Relaxed structures from a DFT study of one Li atom on free-standing monolayer 1T-PtSe2 with one Pt vacancy

They can include metastable forms and reference structures, such as a clean host or a free molecule. Learned potentials proposed many of the starting structures, and made any amorphous part.

A slab (LiPt15Se32, net moment 1 μB), relaxed in r2SCAN+rVV10:
48
Lattice="14.737 0 0 -7.3685 12.7626 0 0 0 17" pbc="T T F"
Se 1.999 1.076 6.481
Se 12.741 1.09 6.504
Se 0 4.226 6.605
Se -3.72 10.599 6.643
Se 5.544 1.036 6.652
Se 9.229 1.02 6.669
Se 11.054 4.227 6.658
Se 3.706 4.255 6.66
Se 7.374 4.258 6.674
Se -1.837 7.404 6.661
Se 1.849 7.41 6.711
Se 9.209 7.473 6.709
Se 0.035 10.601 6.668
Se 3.708 10.558 6.719
Se 5.5 7.479 6.756
Se 7.422 12.632 7.803
Pt 1.851 3.132 7.908
Pt 12.898 3.13 7.931
Pt 5.54 3.17 7.984
Pt 9.212 3.166 7.981
Pt -0.004 6.33 7.987
Pt 11.061 6.345 7.998
Pt 7.365 6.37 8.016
Pt -1.844 9.528 7.974
Pt -5.491 9.562 8.027
Pt 5.593 9.595 7.957
Pt -3.659 12.737 7.952
Pt 0.011 12.728 7.997
Pt 3.678 12.725 7.981
Pt 3.663 6.333 8.06
Pt 1.833 9.521 8.052
Se 0.015 1.971 9.15
Se 3.685 2.102 9.281
Se 7.375 2.1 9.312
Se 11.062 2.103 9.298
Se -1.826 5.233 9.303
Se 1.8 5.198 9.309
Se 5.535 5.285 9.342
Se 9.218 5.287 9.322
Se -0.034 8.451 9.332
Se 7.388 8.534 9.287
Se -5.452 11.647 9.329
Se -1.862 11.658 9.3
Se 1.869 11.667 9.336
Se 5.509 11.65 9.323
Se -3.553 8.417 9.384
Se 3.222 8.206 9.675
Li 5.267 9.335 10.519

A slab (LiPt15Se32, net moment 1 μB), relaxed in r2SCAN+rVV10:
48
Lattice="14.737 0 0 -7.3685 12.7626 0 0 0 17" pbc="T T F"
Se 5.498 1.017 6.523
Se 9.256 1.011 6.527
Se 1.907 1.095 6.459
Se 12.856 1.087 6.473
Se 0.004 4.23 6.532
Se 3.69 4.213 6.517
Se 7.372 4.229 6.539
Se 11.057 4.206 6.51
Se -1.843 7.41 6.513
Se 1.852 7.408 6.53
Se 9.188 7.44 6.548
Se -3.738 10.588 6.52
Se 0.007 10.597 6.508
Se 3.752 10.577 6.543
Se 5.54 7.435 6.569
Se 7.385 12.589 7.614
Pt 5.529 3.147 7.847
Pt 9.219 3.144 7.844
Pt 11.059 6.34 7.844
Pt -1.86 9.539 7.83
Pt 1.864 9.538 7.843
Pt -3.687 12.735 7.842
Pt 0.007 12.72 7.836
Pt -1.831 3.172 7.866
Pt 1.839 3.166 7.861
Pt 3.676 6.338 7.868
Pt 7.371 6.321 7.879
Pt 0.001 6.357 7.851
Pt 5.517 9.486 7.927
Pt 9.236 9.496 7.916
Pt 3.703 12.731 7.852
Se -1.859 11.666 9.15
Se 3.685 2.096 9.179
Se 7.375 2.079 9.173
Se 11.061 2.098 9.183
Se -1.836 5.29 9.176
Se 1.823 5.273 9.187
Se 5.517 5.262 9.189
Se 9.231 5.263 9.179
Se -3.587 8.423 9.221
Se -0.003 8.483 9.177
Se 7.377 8.467 9.19
Se -5.429 11.571 9.248
Se 1.87 11.667 9.156
Se 0.003 2.281 9.288
Se 3.548 8.401 9.267
Se 5.447 11.573 9.258
Li 7.369 10.633 10.541

A slab (LiPt15Se32, net moment 1 μB), relaxed in r2SCAN+rVV10:
48
Lattice="14.737 0 0 -7.3685 12.7626 0 0 0 17" pbc="T T F"
Li 7.366 12.599 6.61
Se 2.034 1.105 7.458
Se 12.698 1.105 7.458
Se -0.002 4.232 7.581
Se 3.692 4.228 7.612
Se 7.366 4.226 7.632
Se 11.041 4.228 7.612
Se -1.847 7.422 7.623
Se 1.843 7.422 7.623
Se -0.002 10.617 7.633
Se 5.508 1.006 7.662
Se 9.225 1.006 7.663
Se 5.539 7.485 7.68
Se 9.194 7.485 7.68
Se -3.727 10.59 7.657
Se 3.723 10.59 7.657
Pt 1.833 3.158 8.911
Pt 12.899 3.158 8.911
Pt -0.002 6.351 8.935
Pt 5.523 3.161 8.954
Pt 9.21 3.161 8.954
Pt 3.683 6.353 8.951
Pt 7.366 6.365 8.973
Pt 11.05 6.353 8.951
Pt -1.848 9.532 8.962
Pt 1.843 9.532 8.962
Pt 5.527 9.55 9.029
Pt 9.205 9.551 9.029
Pt -3.686 12.718 8.973
Pt -0.002 12.729 8.983
Pt 3.682 12.718 8.974
Se 7.366 12.491 9.117
Se -0.002 2.14 10.246
Se -1.836 5.259 10.247
Se 1.832 5.259 10.247
Se 3.666 2.108 10.276
Se 7.366 2.106 10.293
Se 11.067 2.108 10.276
Se 5.52 5.288 10.277
Se 9.212 5.288 10.277
Se -0.002 8.462 10.28
Se 7.366 8.504 10.295
Se -1.872 11.652 10.304
Se 1.868 11.652 10.304
Se -3.535 8.39 10.383
Se 3.531 8.39 10.383
Se -5.452 11.595 10.39
Se 5.448 11.595 10.39

A slab (LiPt15Se32, net moment 1 μB), relaxed in r2SCAN+rVV10:
48
Lattice="14.737 0 0 -7.3685 12.7626 0 0 0 17" pbc="T T F"
Li -0.002 2.005 6.447
Se 1.995 1.075 7.635
Se 12.737 1.076 7.634
Se -0.002 4.229 7.731
Se 5.52 1.007 7.822
Se 9.213 1.007 7.822
Se 3.699 4.222 7.778
Se 7.366 4.219 7.802
Se 11.034 4.223 7.777
Se -1.854 7.427 7.79
Se 1.849 7.426 7.79
Se 5.536 7.473 7.845
Se 9.196 7.474 7.845
Se -3.721 10.578 7.825
Se -0.002 10.612 7.803
Se 3.717 10.578 7.825
Pt 1.838 3.144 9.074
Pt 12.894 3.145 9.074
Pt 5.525 3.156 9.125
Pt 9.208 3.156 9.125
Pt 3.682 6.347 9.119
Pt 11.05 6.348 9.119
Pt -0.002 6.358 9.091
Pt 7.366 6.361 9.14
Pt -1.849 9.529 9.138
Pt 1.845 9.529 9.138
Se 7.367 12.462 9.052
Pt -3.683 12.712 9.129
Pt 3.679 12.712 9.128
Pt 5.526 9.543 9.187
Pt 9.207 9.544 9.188
Pt -0.002 12.724 9.153
Se -0.002 2.082 10.378
Se 3.658 2.106 10.437
Se 11.075 2.106 10.436
Se -1.832 5.253 10.416
Se 1.827 5.253 10.416
Se 5.519 5.285 10.446
Se 9.214 5.285 10.446
Se -0.002 8.433 10.441
Se 7.366 2.101 10.464
Se 7.366 8.504 10.451
Se -5.494 11.616 10.504
Se 5.491 11.616 10.502
Se -1.885 11.657 10.461
Se 1.881 11.657 10.461
Se -3.54 8.384 10.552
Se 3.536 8.383 10.553

A slab (LiPt15Se32, net moment 1 μB), relaxed in r2SCAN+rVV10:
48
Lattice="14.737 0 0 -7.3685 12.7626 0 0 0 17" pbc="T T F"
Li 7.373 9.579 6.893
Se 1.962 1.098 7.236
Se 12.782 1.098 7.235
Se 0.004 4.238 7.307
Se 3.692 4.236 7.335
Se 11.052 4.236 7.335
Se -1.835 7.432 7.341
Se 1.843 7.432 7.341
Se 0.004 10.636 7.335
Se 5.52 1.049 7.358
Se 9.224 1.049 7.358
Se 7.372 4.256 7.36
Se 5.544 7.49 7.383
Se 9.2 7.49 7.384
Se -3.713 10.618 7.361
Se 3.72 10.618 7.361
Se 7.373 12.571 8.542
Pt 1.841 3.159 8.638
Pt 12.904 3.159 8.638
Pt 5.531 3.184 8.678
Pt 9.214 3.184 8.678
Pt -3.666 6.364 8.674
Pt 0.004 6.359 8.66
Pt 3.673 6.364 8.674
Pt 7.372 6.388 8.703
Pt -5.517 9.58 8.729
Pt -1.841 9.553 8.668
Pt 1.849 9.553 8.668
Pt 5.525 9.579 8.728
Pt -3.681 12.752 8.673
Pt 0.004 12.75 8.682
Pt 3.689 12.752 8.672
Se 0.004 2.063 9.915
Se 3.68 2.121 9.995
Se 7.372 2.119 10.006
Se 11.064 2.12 9.995
Se -1.833 5.274 9.971
Se 1.84 5.274 9.971
Se 5.526 5.315 10.006
Se 9.218 5.315 10.006
Se 0.004 8.483 9.992
Se 7.372 8.548 10.008
Se -5.467 11.64 10.049
Se 5.474 11.64 10.048
Se -1.859 11.677 9.999
Se 1.867 11.677 9.999
Se -3.512 8.407 10.107
Se 3.52 8.407 10.106

A slab (LiPt15Se32, net moment 1 μB), relaxed in r2SCAN+rVV10:
48
Lattice="14.737 0 0 -7.3685 12.7626 0 0 0 17" pbc="T T F"
Li 7.231 10.471 6.932
Se 1.907 1.138 7.22
Se 12.798 1.13 7.241
Se 5.484 1.035 7.31
Se 9.21 1.029 7.316
Se 3.669 4.228 7.307
Se 7.342 4.214 7.328
Se 11.017 4.222 7.302
Se -0.028 4.252 7.306
Se -1.878 7.421 7.283
Se 1.823 7.417 7.3
Se 9.138 7.442 7.333
Se -3.787 10.603 7.291
Se -0.025 10.619 7.282
Se 3.742 10.591 7.315
Se 5.524 7.432 7.355
Se 7.358 12.609 8.432
Pt 1.81 3.185 8.638
Pt 5.495 3.155 8.648
Pt 9.192 3.153 8.646
Pt 12.875 3.192 8.646
Pt -0.032 6.374 8.629
Pt 11.025 6.359 8.628
Pt -1.896 9.553 8.597
Pt 1.837 9.551 8.609
Pt -3.735 12.738 8.616
Pt -0.023 12.731 8.63
Pt 3.692 12.734 8.628
Pt 7.34 6.335 8.675
Pt 3.645 6.355 8.653
Pt 5.528 9.497 8.709
Pt 9.168 9.511 8.7
Se -0.034 8.511 9.936
Se -1.905 11.67 9.933
Se 1.855 11.671 9.939
Se 3.643 2.093 9.962
Se 7.344 2.086 9.968
Se 11.043 2.093 9.968
Se -1.87 5.309 9.953
Se 1.792 5.29 9.965
Se 5.485 5.278 9.984
Se 9.2 5.281 9.974
Se 3.519 8.428 10.04
Se -3.627 8.453 9.99
Se 7.347 8.466 10
Se -5.512 11.601 9.983
Se 5.477 11.601 9.993
Se -0.027 2.325 10.068

A slab (LiPt15Se32, net moment 1 μB), relaxed in r2SCAN+rVV10:
48
Lattice="14.737 0 0 -7.3685 12.7626 0 0 0 17" pbc="T T F"
Se 1.894 1.048 6.967
Se 5.489 0.982 6.994
Se 9.243 0.982 6.994
Se 12.839 1.048 6.967
Se 3.674 4.133 7.013
Se 11.059 4.133 7.014
Se 7.366 4.155 7.028
Se -1.841 7.355 7.013
Se 1.837 7.355 7.013
Se 5.569 7.395 7.032
Se 9.163 7.394 7.031
Se -3.747 10.525 7.035
Se -0.002 10.533 7.011
Se 3.744 10.525 7.036
Se -0.002 4.166 7.058
Se 7.366 12.423 7.543
Pt 3.683 6.293 8.332
Pt 11.05 6.293 8.332
Pt -1.862 9.481 8.342
Pt 1.858 9.482 8.342
Pt -0.002 12.665 8.318
Pt 1.828 3.109 8.398
Pt 5.518 3.091 8.352
Pt 9.214 3.091 8.352
Pt 12.905 3.109 8.398
Pt -0.002 6.299 8.358
Pt 7.366 6.283 8.368
Pt 5.506 9.435 8.447
Pt 9.228 9.434 8.446
Pt -3.702 12.662 8.356
Pt 3.698 12.662 8.356
Se -1.86 11.626 9.636
Se 1.856 11.625 9.636
Se 3.68 2.025 9.694
Se 7.366 2.021 9.658
Se 11.053 2.025 9.694
Se -1.854 5.241 9.679
Se 1.849 5.241 9.679
Se 5.513 5.221 9.673
Se 9.22 5.221 9.673
Se -3.627 8.377 9.694
Se -0.002 8.429 9.679
Se 3.62 8.375 9.696
Se 7.367 8.408 9.71
Se -5.221 11.406 9.91
Se 5.217 11.406 9.911
Se -0.002 2.452 9.973
Li 7.366 12.708 10.033
